Relaxed surfaces of Mn3Ga (P63/mmc)

Miller indices refer to the conventional cell with roughly a = 5.1 Å, c = 4.2 Å. A slab's termination, or an adsorbate's site, needn't be the most stable one. Unless it was free, the lattice is the bulk crystal's, which may come from another functional.

A (0001) slab with N added as an adsorbate (4 Ga, 12 Mn and 1 N atoms, net moment 10.2 μB), relaxed in RPBE with the first 8 atoms held:
17
Lattice="5.3064 0 0 -2.5648 4.6455 0 0 0 20.8072" pbc="T T F"
Ga 0.186 3.022 5.655
Mn 1.474 0.688 5.881
Mn 4.167 0.673 5.942
Mn 2.852 3.023 5.881
Mn -0.033 1.575 8.048
Mn -1.312 3.906 8.044
Mn 1.347 3.913 8.048
Ga 2.626 1.582 8.092
Mn 1.389 0.698 10.234
Mn 4.072 0.728 10.239
Mn 2.802 3.092 10.234
Ga 0.136 3.052 10.274
Ga 2.582 1.608 12.42
Mn -1.324 3.913 12.36
Mn -0.082 1.591 12.469
Mn 1.309 3.948 12.47
N 5.276 0.018 13.386

A (0001) slab with N added as an adsorbate (4 Ga, 12 Mn and 1 N atoms, net moment 9.7 μB), relaxed in RPBE with the first 8 atoms held:
17
Lattice="5.3064 0 0 -2.5648 4.6455 0 0 0 20.8072" pbc="T T F"
Ga 0.186 3.022 5.655
Mn 1.474 0.688 5.881
Mn 4.167 0.673 5.942
Mn 2.852 3.023 5.881
Mn -0.033 1.575 8.048
Mn -1.312 3.906 8.044
Mn 1.347 3.913 8.048
Ga 2.626 1.582 8.092
Mn 4.083 0.722 10.238
Ga 0.136 3.051 10.217
Mn 1.383 0.692 10.265
Mn 2.804 3.101 10.265
Ga 2.62 1.585 12.394
Mn -0.053 1.641 12.464
Mn 1.279 3.898 12.464
Mn -1.466 3.997 12.494
N -0.103 3.194 13.407

A (0001) slab with O added as an adsorbate (4 Ga, 12 Mn and 1 O atoms, net moment 10.9 μB), relaxed in RPBE with the first 8 atoms held:
17
Lattice="5.3064 0 0 -2.5648 4.6455 0 0 0 20.8072" pbc="T T F"
Ga 0.186 3.022 5.655
Mn 1.474 0.688 5.881
Mn 4.167 0.673 5.942
Mn 2.852 3.023 5.881
Mn -0.033 1.575 8.048
Mn -1.312 3.906 8.044
Mn 1.347 3.913 8.048
Ga 2.626 1.582 8.092
Mn 1.374 0.711 10.226
Mn 4.067 0.732 10.237
Mn 2.784 3.099 10.226
Ga 0.123 3.059 10.283
Ga 2.582 1.608 12.393
Mn -1.336 3.92 12.38
Mn -0.088 1.594 12.518
Mn 1.304 3.952 12.518
O 5.3 0.004 13.55

A (0001) slab with O added as an adsorbate (4 Ga, 12 Mn and 1 O atoms, net moment 9.9 μB), relaxed in RPBE with the first 8 atoms held:
17
Lattice="5.3064 0 0 -2.5648 4.6455 0 0 0 20.8072" pbc="T T F"
Ga 0.186 3.022 5.655
Mn 1.474 0.688 5.881
Mn 4.167 0.673 5.942
Mn 2.852 3.023 5.881
Mn -0.033 1.575 8.048
Mn -1.312 3.906 8.044
Mn 1.347 3.913 8.048
Ga 2.626 1.582 8.092
Mn 4.101 0.712 10.223
Ga 0.123 3.059 10.232
Mn 1.376 0.698 10.258
Mn 2.795 3.103 10.258
Ga 2.657 1.564 12.37
Mn 0.003 1.65 12.479
Mn 1.299 3.845 12.479
Mn -1.406 3.962 12.54
O -0.057 3.165 13.616

A (0001) slab (4 Ga and 12 Mn atoms, net moment 10.7 μB), relaxed in RPBE with the first 8 atoms held:
16
Lattice="5.3064 0 0 -2.5648 4.6455 0 0 0 20.8072" pbc="T T F"
Ga 0.186 3.022 5.655
Mn 1.474 0.688 5.881
Mn 4.167 0.673 5.942
Mn 2.852 3.023 5.881
Mn -0.033 1.575 8.048
Mn -1.312 3.906 8.044
Mn 1.347 3.913 8.048
Ga 2.626 1.582 8.092
Ga 0.116 3.063 10.218
Mn 1.394 0.732 10.259
Mn 4.057 0.737 10.262
Mn 2.775 3.072 10.259
Mn -0.106 1.621 12.429
Mn -1.422 3.971 12.365
Mn 1.272 3.955 12.429
Ga 2.561 1.62 12.645
